Relaxed point defects in Ge3Sn7O20 (P2/c)

Each is one defect in a periodic cell, named by the atoms that it adds and removes. Nearby atoms may have rearranged, and its site needn't be the most stable one. Unless it was free, the lattice is the bulk crystal's, which may come from another functional.

Sn in place of one O atom (Ge24O159Sn57, charge +2), loosely relaxed in r2SCAN:
240
Lattice="0 11.2015 0 -0.0405 5.6007 -10.1642 -23.1651 0 -0.0922" pbc="T T T"
O -19.647 10.635 -9.968
O -19.907 13.437 -10.021
O -19.872 7.83 -9.939
O -15.306 7.851 -9.899
O -10.283 10.643 -9.852
O -15.297 13.442 -9.907
O -19.629 16.216 -9.884
O -10.261 16.246 -9.868
O -10.513 7.815 -9.793
O -5.948 7.831 -9.784
O -15.122 10.553 -9.771
O -1.057 10.612 -9.792
O -10.475 13.383 -9.818
O -5.956 13.43 -9.783
O -1.037 16.213 -9.793
O -15.105 16.104 -9.722
O -1.205 7.693 -9.622
O -5.793 10.5 -9.597
O -1.235 13.289 -9.628
O -5.795 16.1 -9.602
Sn -21.086 14.954 -9.178
Ge -16.323 9.334 -9.096
Sn -20.995 9.383 -9.086
Sn -18.546 12.226 -9.129
Sn -18.557 6.59 -9.025
Sn -13.975 6.585 -8.976
Sn -9.152 6.568 -8.961
Sn -9.127 12.142 -8.957
Ge -16.263 14.846 -9
Sn -11.5 14.942 -8.977
Ge -0.064 6.431 -8.895
Ge -6.929 9.225 -8.871
Sn -11.596 9.404 -8.946
Ge -0.098 12.018 -8.91
Sn -14.007 12.199 -8.93
Ge -6.937 14.831 -8.875
Sn -4.72 6.552 -8.786
Sn -2.303 9.35 -8.79
Sn -4.716 12.162 -8.786
Sn -2.3 14.957 -8.798
O -22.051 7.693 -8.273
O -17.439 10.605 -8.284
O -22.127 13.295 -8.305
O -8.088 4.898 -8.152
O -17.353 8.021 -8.193
O -22.202 5.04 -8.078
O -17.392 4.962 -8.076
O -12.719 5.074 -8.139
O -8.079 10.494 -8.145
O -22.226 10.645 -8.067
O -17.277 13.484 -8.088
O -7.923 7.837 -7.956
O -12.732 7.865 -8.046
O -12.893 10.686 -8.032
O -7.927 13.437 -7.958
O -12.722 13.482 -8.011
O -3.595 5.031 -7.904
O -3.395 7.821 -7.913
O -3.595 10.634 -7.906
O -3.398 13.432 -7.906
O -19.949 14.408 -7.592
O -19.689 11.788 -7.479
O -19.873 8.981 -7.422
O -15.256 9.123 -7.435
O -19.594 6.166 -7.288
O -10.264 6.171 -7.297
O -1.042 6.152 -7.268
O -10.486 8.994 -7.28
O -10.276 11.74 -7.319
O -1.05 11.749 -7.253
O -15.287 14.629 -7.322
O -10.47 14.572 -7.253
O -14.876 6.083 -7.247
O -5.938 8.955 -7.244
O -15.088 11.946 -7.187
O -5.943 14.559 -7.246
O -5.782 6.288 -7.058
O -1.196 9.07 -7.084
O -5.784 11.893 -7.061
O -1.199 14.688 -7.082
Sn -18.588 10.319 -6.588
Sn -21.085 12.964 -6.589
Sn -13.731 4.553 -6.504
Sn -21.019 7.458 -6.529
Ge -16.302 8.014 -6.475
Ge -16.261 13.169 -6.479
Sn -19.032 4.352 -6.367
Sn -9.134 4.641 -6.414
Ge -0.065 4.759 -6.361
Sn -11.561 7.445 -6.407
Sn -9.137 10.226 -6.414
Ge -0.078 10.341 -6.355
Sn -11.53 12.994 -6.384
Sn -2.288 7.416 -6.257
Ge -6.921 7.559 -6.333
Sn -13.976 10.308 -6.343
Sn -2.284 13.028 -6.253
Ge -6.924 13.164 -6.333
Sn -4.705 4.622 -6.247
Sn -16.602 5.636 -6.19
Sn -4.708 10.232 -6.249
O -22.034 3.492 -5.764
O -22.058 9.104 -5.713
O -17.479 11.987 -5.745
O -17.267 3.482 -5.593
O -22.243 6.163 -5.552
O -8.072 6.294 -5.604
O -8.079 11.895 -5.615
O -12.664 3.312 -5.453
O -12.853 6.155 -5.491
O -12.692 8.994 -5.514
O -17.317 9.16 -5.483
O -22.238 11.732 -5.522
O -12.884 11.8 -5.458
O -7.912 3.358 -5.418
O -3.38 3.354 -5.368
O -3.583 6.143 -5.364
O -7.913 8.953 -5.417
O -3.388 8.952 -5.384
O -3.587 11.755 -5.366
O -19.814 13.535 -5.004
O -19.835 7.87 -4.907
O -19.675 10.7 -4.896
O -15.201 4.961 -4.788
O -10.277 5.054 -4.769
O -15.222 8.007 -4.757
O -10.276 10.664 -4.777
O -15.302 13.474 -4.822
O -19.869 5.047 -4.73
O -1.017 5.009 -4.709
O -10.472 7.842 -4.727
O -5.933 7.829 -4.703
O -1.053 10.619 -4.721
O -10.452 13.435 -4.711
O -5.935 13.432 -4.702
O -15.123 10.597 -4.637
O -5.77 4.896 -4.52
O -1.203 7.693 -4.539
O -5.77 10.499 -4.521
O -1.178 13.3 -4.536
Sn -18.543 6.56 -4.012
Sn -20.964 9.383 -3.995
Sn -18.553 12.19 -3.998
Sn -21.109 3.688 -3.934
Sn -13.988 6.644 -3.862
Sn -9.137 6.575 -3.881
Sn -9.122 12.169 -3.877
Ge -16.26 3.578 -3.837
Ge -6.917 3.632 -3.792
Sn -11.532 3.796 -3.82
Ge -0.06 6.432 -3.814
Ge -6.91 9.228 -3.795
Ge -16.247 9.328 -3.829
Sn -11.556 9.41 -3.85
Ge -0.082 12 -3.806
Sn -14.014 12.205 -3.798
Sn -2.279 3.76 -3.708
Sn -4.701 6.552 -3.708
Sn -2.295 9.351 -3.72
Sn -4.697 12.161 -3.707
O -22.04 2.031 -3.17
O -17.421 4.849 -3.181
O -22.032 7.684 -3.216
O -8.071 4.903 -3.074
O -8.061 10.504 -3.081
O -17.443 10.553 -3.144
O -17.266 2.206 -2.987
O -12.675 2.245 -2.959
O -22.23 5.041 -2.963
O -12.952 5.032 -3.024
O -17.26 7.874 -2.999
O -12.673 7.854 -2.971
O -22.23 10.622 -3.004
O -12.902 10.643 -2.957
O -7.905 2.243 -2.872
O -7.909 7.842 -2.874
O -3.372 2.227 -2.83
O -3.576 5.034 -2.82
O -3.394 7.831 -2.833
O -3.578 10.637 -2.826
O -19.854 3.317 -2.352
O -15.233 3.344 -2.299
O -19.608 6.167 -2.34
O -19.848 8.974 -2.34
O -19.642 11.761 -2.327
O -10.449 3.38 -2.165
O -5.922 3.363 -2.162
O -10.28 6.132 -2.244
O -1.034 6.164 -2.174
O -15.097 6.315 -2.151
O -15.284 9.002 -2.23
O -10.452 8.981 -2.185
O -5.924 8.963 -2.164
O -10.261 11.75 -2.235
O -1.031 11.759 -2.166
O -15.101 11.892 -2.081
O -1.174 3.479 -1.998
O -5.766 6.292 -1.98
O -1.202 9.087 -2.009
O -5.761 11.897 -1.979
Sn -18.545 4.617 -1.48
Sn -20.979 7.395 -1.501
Sn -20.962 1.81 -1.419
Ge -16.261 7.561 -1.382
Sn -18.526 10.234 -1.431
Sn -11.537 1.818 -1.315
Ge -16.258 1.926 -1.339
Ge -6.9 1.966 -1.25
Sn -9.106 4.639 -1.334
Sn -13.995 4.651 -1.318
Ge -0.052 4.755 -1.26
Sn -11.542 7.411 -1.331
Ge -6.9 7.566 -1.253
Sn -13.974 10.215 -1.282
Sn -9.103 10.239 -1.349
Ge -0.065 10.351 -1.288
Sn -2.271 1.83 -1.167
Sn -4.689 4.632 -1.161
Sn -2.279 7.429 -1.181
Sn -4.688 10.233 -1.166
O -17.418 6.304 -0.669
O -22.072 9.064 -0.709
O -17.431 0.692 -0.588
O -22.029 3.485 -0.643
O -12.866 0.561 -0.457
O -8.054 0.702 -0.532
O -17.227 3.398 -0.536
O -22.205 6.14 -0.46
O -8.055 6.294 -0.536
O -22.183 0.519 -0.448
O -12.684 3.381 -0.442
O -12.871 6.166 -0.431
O -12.658 8.948 -0.43
O -17.264 8.981 -0.417
O -3.564 0.55 -0.281
O -7.892 3.356 -0.331
O -3.364 3.359 -0.289
O -3.572 6.154 -0.283
O -7.893 8.955 -0.338
O -3.372 8.96 -0.29

Sn in place of one O atom (Ge24O159Sn57, charge +4), loosely relaxed in r2SCAN:
240
Lattice="0 11.2015 0 -0.0405 5.6007 -10.1642 -23.1651 0 -0.0922" pbc="T T T"
O -19.637 10.618 -9.964
O -19.898 13.425 -10.048
O -19.85 7.821 -9.947
O -15.312 7.876 -9.898
O -15.283 13.475 -9.917
O -19.64 16.205 -9.9
O -10.292 16.264 -9.855
O -10.522 7.812 -9.762
O -5.95 7.826 -9.772
O -15.118 10.582 -9.776
O -1.045 10.593 -9.79
O -10.284 10.661 -9.849
O -10.519 13.394 -9.767
O -5.96 13.428 -9.772
O -1.021 16.199 -9.791
O -15.139 16.144 -9.695
O -1.194 7.688 -9.628
O -5.79 10.498 -9.592
O -1.227 13.281 -9.635
O -5.795 16.098 -9.595
Sn -21.106 14.939 -9.204
Sn -20.999 9.372 -9.089
Ge -16.293 9.35 -9.089
Sn -18.558 12.21 -9.132
Ge -16.302 14.853 -9.059
Sn -18.573 6.567 -9.013
Sn -13.988 6.638 -8.965
Sn -9.122 12.158 -8.952
Sn -11.538 14.987 -8.956
Ge -0.063 6.423 -8.903
Sn -9.141 6.571 -8.945
Ge -6.924 9.226 -8.862
Sn -11.575 9.418 -8.94
Ge -0.11 12.003 -8.913
Sn -13.983 12.23 -8.939
Ge -6.935 14.832 -8.865
Sn -4.718 6.545 -8.78
Sn -2.307 9.342 -8.787
Sn -4.713 12.158 -8.782
Sn -2.298 14.95 -8.794
O -22.032 7.677 -8.284
O -17.437 10.562 -8.285
O -22.126 13.279 -8.321
O -17.464 4.892 -8.141
O -8.1 4.899 -8.146
O -22.177 5.035 -8.082
O -12.858 5.108 -8.099
O -17.246 7.903 -8.064
O -8.082 10.499 -8.145
O -22.206 10.641 -8.058
O -17.226 13.465 -8.097
O -12.743 7.892 -8.023
O -12.867 10.732 -8.036
O -3.585 5.028 -7.896
O -7.929 7.845 -7.939
O -3.388 7.812 -7.912
O -3.588 10.631 -7.9
O -3.388 13.426 -7.904
O -7.94 13.451 -7.94
O -12.784 13.559 -7.944
O -19.919 14.312 -7.676
O -19.834 8.917 -7.452
O -15.212 9.199 -7.454
O -19.66 11.745 -7.468
O -19.582 6.115 -7.261
O -10.292 6.163 -7.298
O -1.017 6.15 -7.264
O -10.494 9.015 -7.26
O -10.273 11.751 -7.313
O -15.092 6.475 -7.18
O -5.939 8.957 -7.235
O -1.036 11.741 -7.249
O -15.057 12.019 -7.183
O -10.525 14.623 -7.225
O -5.943 14.559 -7.24
O -15.371 14.849 -7.23
O -1.181 9.054 -7.09
O -5.78 11.894 -7.055
O -1.171 14.675 -7.085
O -5.781 6.285 -7.05
Sn -18.573 10.25 -6.589
Sn -21.095 12.912 -6.617
Sn -21.018 7.442 -6.537
Ge -16.117 7.972 -6.532
Ge -16.29 13.142 -6.464
Sn -19.146 4.273 -6.404
Sn -13.675 4.494 -6.416
Sn -9.126 4.647 -6.4
Ge -0.054 4.754 -6.371
Sn -11.546 7.459 -6.4
Sn -9.116 10.233 -6.407
Ge -0.08 10.325 -6.356
Sn -11.497 13 -6.364
Sn -16.572 5.358 -6.274
Sn -2.289 7.406 -6.257
Ge -6.915 7.559 -6.324
Sn -13.925 10.346 -6.349
Ge -6.917 13.165 -6.325
Sn -4.702 4.619 -6.241
Sn -4.706 10.232 -6.243
Sn -2.283 13.019 -6.25
O -21.934 3.528 -5.801
O -22.025 9.093 -5.726
O -17.472 11.944 -5.744
O -17.353 3.468 -5.601
O -8.083 6.3 -5.6
O -17.268 9.031 -5.553
O -8.074 11.894 -5.606
O -22.203 6.141 -5.545
O -12.905 6.166 -5.531
O -12.713 8.985 -5.492
O -22.22 11.71 -5.516
O -12.651 3.261 -5.367
O -7.913 3.357 -5.409
O -3.367 3.352 -5.372
O -3.572 6.133 -5.355
O -7.916 8.948 -5.403
O -3.381 8.948 -5.388
O -3.578 11.747 -5.356
O -12.87 11.813 -5.434
O -19.8 13.545 -5.04
O -19.785 7.859 -4.931
O -19.649 10.666 -4.904
O -15.16 4.903 -4.783
O -10.292 5.063 -4.764
O -15.27 7.896 -4.846
O -10.279 10.667 -4.775
O -15.341 13.465 -4.818
O -0.986 4.992 -4.713
O -19.733 5.066 -4.723
O -10.491 7.833 -4.705
O -5.933 7.824 -4.694
O -15.114 10.562 -4.659
O -1.035 10.606 -4.719
O -10.427 13.431 -4.687
O -5.933 13.431 -4.694
O -1.15 13.304 -4.55
O -5.768 4.893 -4.514
O -1.186 7.687 -4.549
O -5.768 10.495 -4.513
Sn -20.973 9.381 -3.998
Sn -18.559 12.184 -4.011
Sn -21.088 3.701 -3.937
Sn -18.57 6.614 -3.944
Sn -9.13 6.575 -3.868
Ge -16.253 9.315 -3.878
Sn -9.101 12.155 -3.859
Ge -16.253 3.578 -3.801
Ge -6.911 3.628 -3.783
Sn -11.482 3.782 -3.772
Ge -0.058 6.426 -3.822
Sn -13.962 6.624 -3.849
Ge -6.905 9.224 -3.786
Sn -11.55 9.417 -3.837
Ge -0.078 12 -3.807
Sn -14.002 12.206 -3.781
Sn -2.277 3.758 -3.71
Sn -4.7 6.545 -3.703
Sn -2.299 9.348 -3.723
Sn -4.697 12.156 -3.7
O -22.012 2.031 -3.192
O -17.415 4.906 -3.226
O -22.006 7.673 -3.24
O -17.447 10.528 -3.177
O -8.077 4.898 -3.072
O -8.063 10.495 -3.066
O -17.288 2.226 -2.98
O -22.201 5.045 -2.97
O -12.941 5.017 -3.021
O -17.234 7.843 -3.048
O -12.685 7.859 -2.958
O -22.215 10.627 -3.003
O -12.679 2.245 -2.916
O -7.902 2.242 -2.858
O -7.911 7.843 -2.862
O -12.919 10.637 -2.942
O -3.359 2.22 -2.836
O -3.565 5.032 -2.813
O -3.386 7.823 -2.837
O -3.572 10.635 -2.819
O -19.829 3.308 -2.371
O -19.823 8.938 -2.371
O -15.253 3.352 -2.268
O -19.619 6.147 -2.317
O -15.281 8.979 -2.278
O -19.638 11.758 -2.344
O -5.92 3.362 -2.153
O -10.286 6.128 -2.235
O -1.012 6.162 -2.177
O -15.094 6.301 -2.163
O -10.463 8.988 -2.164
O -5.924 8.962 -2.153
O -10.269 11.736 -2.229
O -1.019 11.762 -2.169
O -10.439 3.37 -2.114
O -15.123 11.891 -2.082
O -1.157 3.471 -2.008
O -5.764 6.289 -1.973
O -1.192 9.08 -2.021
O -5.758 11.894 -1.969
Sn -18.54 4.603 -1.476
Sn -21.004 7.384 -1.501
Sn -18.545 10.231 -1.45
Sn -20.966 1.803 -1.425
Ge -16.245 7.547 -1.396
Sn -11.526 1.797 -1.286
Ge -16.275 1.921 -1.328
Sn -13.969 4.645 -1.305
Sn -9.085 4.644 -1.318
Ge -0.05 4.744 -1.265
Sn -11.525 7.423 -1.315
Sn -13.996 10.215 -1.271
Sn -9.099 10.24 -1.328
Ge -0.073 10.349 -1.297
Sn -2.274 1.827 -1.167
Ge -6.893 1.964 -1.239
Sn -4.685 4.631 -1.156
Sn -2.28 7.423 -1.184
Ge -6.892 7.568 -1.246
Sn -4.683 10.231 -1.159
O -22.008 3.477 -0.656
O -17.409 6.299 -0.675
O -22.067 9.054 -0.738
O -17.437 0.684 -0.578
O -22.172 0.506 -0.454
O -8.063 0.702 -0.521
O -17.248 3.379 -0.493
O -22.197 6.119 -0.457
O -8.059 6.304 -0.53
O -17.265 8.967 -0.468
O -12.888 0.558 -0.431
O -12.69 3.371 -0.412
O -12.871 6.181 -0.436
O -12.688 8.954 -0.403
O -3.556 0.544 -0.273
O -7.892 3.351 -0.316
O -3.356 3.356 -0.291
O -3.564 6.148 -0.278
O -7.903 8.95 -0.321
O -3.364 8.955 -0.29

Sn in place of one O atom (Ge24O159Sn57, charge +6), loosely relaxed in r2SCAN:
240
Lattice="0 11.2015 0 -0.0405 5.6007 -10.1642 -23.1651 0 -0.0922" pbc="T T T"
O -19.904 13.458 -10.019
O -15.263 13.451 -9.976
O -19.852 7.82 -9.911
O -15.335 7.888 -9.929
O -19.626 10.603 -9.887
O -10.268 10.649 -9.875
O -19.616 16.219 -9.87
O -10.267 16.273 -9.91
O -10.534 7.791 -9.771
O -5.947 7.821 -9.773
O -15.113 10.598 -9.819
O -10.518 13.35 -9.803
O -5.971 13.422 -9.771
O -15.102 16.13 -9.755
O -1.06 10.599 -9.748
O -1.017 16.204 -9.748
O -1.198 7.699 -9.609
O -5.792 10.501 -9.59
O -1.225 13.297 -9.612
O -5.803 16.099 -9.596
Ge -16.273 14.826 -9.187
Sn -21.029 9.381 -9.063
Ge -16.297 9.391 -9.123
Sn -18.564 12.233 -9.128
Sn -21.086 14.963 -9.147
Sn -11.47 14.967 -9.063
Sn -18.544 6.58 -9.01
Sn -9.12 6.573 -8.968
Sn -13.982 6.675 -9.049
Sn -11.561 9.414 -8.974
Sn -9.09 12.136 -8.98
Sn -13.948 12.223 -8.984
Ge -0.077 6.441 -8.876
Ge -6.911 9.219 -8.867
Ge -0.13 12.018 -8.871
Ge -6.935 14.828 -8.873
Sn -4.719 6.543 -8.773
Sn -2.323 9.341 -8.766
Sn -4.713 12.163 -8.773
Sn -2.301 14.951 -8.766
O -17.339 4.924 -8.255
O -12.799 5.149 -8.274
O -22.029 7.683 -8.258
O -17.418 10.597 -8.271
O -22.122 13.304 -8.291
O -8.12 4.884 -8.164
O -8.077 10.489 -8.155
O -17.269 7.944 -8.053
O -12.829 10.753 -8.061
O -17.154 13.482 -8.095
O -22.139 5.074 -8.034
O -12.776 7.898 -8.038
O -22.206 10.663 -8.018
O -3.585 5.032 -7.883
O -7.93 7.846 -7.944
O -3.395 7.812 -7.896
O -3.59 10.64 -7.886
O -3.386 13.43 -7.884
O -7.967 13.461 -7.944
O -12.794 13.61 -7.929
O -19.855 14.34 -7.647
O -15.188 9.237 -7.511
O -19.652 11.772 -7.458
O -19.849 8.918 -7.437
O -10.288 6.158 -7.331
O -10.518 9.018 -7.272
O -10.258 11.748 -7.349
O -15.189 14.771 -7.3
O -1.017 6.162 -7.242
O -15.204 6.554 -7.197
O -5.938 8.954 -7.234
O -1.037 11.757 -7.216
O -15.008 11.97 -7.224
O -5.951 14.558 -7.246
O -10.656 14.691 -7.193
O -19.415 6.143 -7.134
O -5.789 6.277 -7.052
O -1.183 9.062 -7.071
O -5.788 11.894 -7.058
O -1.147 14.686 -7.057
Sn -13.345 4.297 -6.632
Sn -16.301 5.048 -6.552
Ge -16.107 8.061 -6.575
Sn -18.604 10.253 -6.595
Sn -21.093 12.909 -6.604
Sn -21.018 7.458 -6.514
Ge -16.254 13.005 -6.503
Sn -9.126 4.647 -6.412
Sn -11.547 7.436 -6.433
Sn -9.109 10.214 -6.422
Sn -13.879 10.323 -6.376
Ge -0.056 4.782 -6.347
Ge -6.911 7.555 -6.331
Ge -0.092 10.334 -6.331
Sn -11.451 12.943 -6.342
Ge -6.92 13.165 -6.333
Sn -19.36 4.295 -6.226
Sn -4.707 4.617 -6.238
Sn -2.299 7.417 -6.239
Sn -4.707 10.234 -6.238
Sn -2.29 13.03 -6.225
O -21.843 3.599 -5.784
O -17.509 11.965 -5.753
O -12.954 6.074 -5.659
O -22.03 9.108 -5.706
O -17.474 3.734 -5.616
O -8.088 6.293 -5.616
O -17.288 9.04 -5.573
O -8.079 11.888 -5.627
O -22.207 6.171 -5.523
O -12.74 8.93 -5.509
O -22.217 11.729 -5.483
O -12.874 11.799 -5.454
O -7.921 3.353 -5.421
O -3.366 3.362 -5.359
O -7.919 8.935 -5.409
O -3.382 8.955 -5.372
O -12.709 3.143 -5.277
O -3.569 6.131 -5.347
O -3.578 11.751 -5.346
O -19.797 13.596 -5.001
O -19.781 7.913 -4.92
O -15.326 7.878 -4.894
O -19.666 10.694 -4.903
O -15.45 13.52 -4.876
O -15.337 5.002 -4.773
O -10.321 5.065 -4.796
O -10.298 10.676 -4.814
O -0.966 4.993 -4.684
O -10.502 7.819 -4.735
O -5.933 7.817 -4.699
O -15.133 10.574 -4.716
O -1.033 10.612 -4.692
O -10.403 13.438 -4.692
O -5.938 13.429 -4.701
O -19.827 5.17 -4.565
O -5.769 4.894 -4.515
O -1.192 7.696 -4.528
O -5.769 10.495 -4.516
O -1.137 13.322 -4.534
Sn -21.002 9.415 -3.979
Sn -18.583 12.191 -3.992
Sn -13.978 6.583 -3.943
Sn -9.124 6.574 -3.889
Ge -16.257 9.336 -3.9
Sn -11.55 9.407 -3.869
Sn -9.077 12.149 -3.874
Ge -6.906 3.626 -3.792
Sn -21.15 3.707 -3.837
Ge -16.351 3.688 -3.8
Sn -11.465 3.778 -3.768
Ge -0.076 6.445 -3.788
Ge -6.893 9.214 -3.798
Ge -0.097 12.006 -3.78
Sn -14.02 12.249 -3.819
Sn -2.284 3.764 -3.693
Sn -4.695 6.546 -3.7
Sn -18.769 6.735 -3.699
Sn -2.307 9.351 -3.703
Sn -4.697 12.158 -3.697
O -17.528 4.982 -3.176
O -22.002 7.683 -3.216
O -17.461 10.534 -3.191
O -22.027 2.024 -3.149
O -8.085 4.892 -3.098
O -12.962 5.001 -3.08
O -17.234 7.839 -3.067
O -8.058 10.488 -3.099
O -17.335 2.279 -3.004
O -12.703 7.824 -3.024
O -22.223 10.642 -2.962
O -12.939 10.635 -3.013
O -12.686 2.245 -2.914
O -7.899 2.245 -2.865
O -22.234 5.07 -2.914
O -7.914 7.844 -2.872
O -3.361 2.223 -2.829
O -3.562 5.041 -2.802
O -3.392 7.831 -2.82
O -3.572 10.641 -2.808
O -19.797 8.889 -2.387
O -19.85 3.288 -2.326
O -15.294 3.381 -2.315
O -10.287 6.103 -2.27
O -15.289 8.976 -2.317
O -19.667 11.742 -2.333
O -10.262 11.722 -2.264
O -5.921 3.368 -2.156
O -15.088 6.287 -2.215
O -10.471 8.983 -2.191
O -5.927 8.967 -2.155
O -10.433 3.363 -2.116
O -19.747 6.126 -2.134
O -1.02 6.187 -2.138
O -1.029 11.774 -2.141
O -15.146 11.909 -2.136
O -1.168 3.482 -1.984
O -5.765 6.29 -1.979
O -1.189 9.087 -1.995
O -5.758 11.894 -1.973
Sn -18.559 10.236 -1.45
Sn -20.98 1.793 -1.378
Ge -16.289 1.936 -1.37
Sn -18.588 4.583 -1.419
Sn -21.1 7.428 -1.419
Sn -11.525 7.401 -1.38
Ge -16.233 7.507 -1.447
Sn -9.072 10.232 -1.367
Sn -11.504 1.782 -1.312
Sn -13.963 4.634 -1.349
Sn -9.062 4.633 -1.337
Ge -6.885 7.569 -1.257
Sn -13.972 10.207 -1.338
Ge -0.1 10.368 -1.261
Ge -6.883 1.966 -1.246
Sn -4.688 4.638 -1.151
Ge -0.085 4.755 -1.221
Sn -2.298 7.439 -1.158
Sn -4.684 10.235 -1.153
Sn -2.291 1.84 -1.149
O -17.422 6.308 -0.679
O -22.059 9.104 -0.69
O -17.444 0.701 -0.609
O -22.019 3.487 -0.63
O -8.051 6.296 -0.558
O -12.899 0.563 -0.509
O -8.056 0.699 -0.545
O -17.256 3.383 -0.496
O -12.856 6.166 -0.476
O -17.268 8.947 -0.518
O -12.686 8.926 -0.452
O -22.182 0.511 -0.414
O -12.703 3.358 -0.428
O -22.22 6.119 -0.393
O -3.557 0.545 -0.261
O -7.89 3.339 -0.319
O -3.366 3.363 -0.274
O -3.569 6.154 -0.265
O -7.91 8.939 -0.332
O -3.369 8.966 -0.266
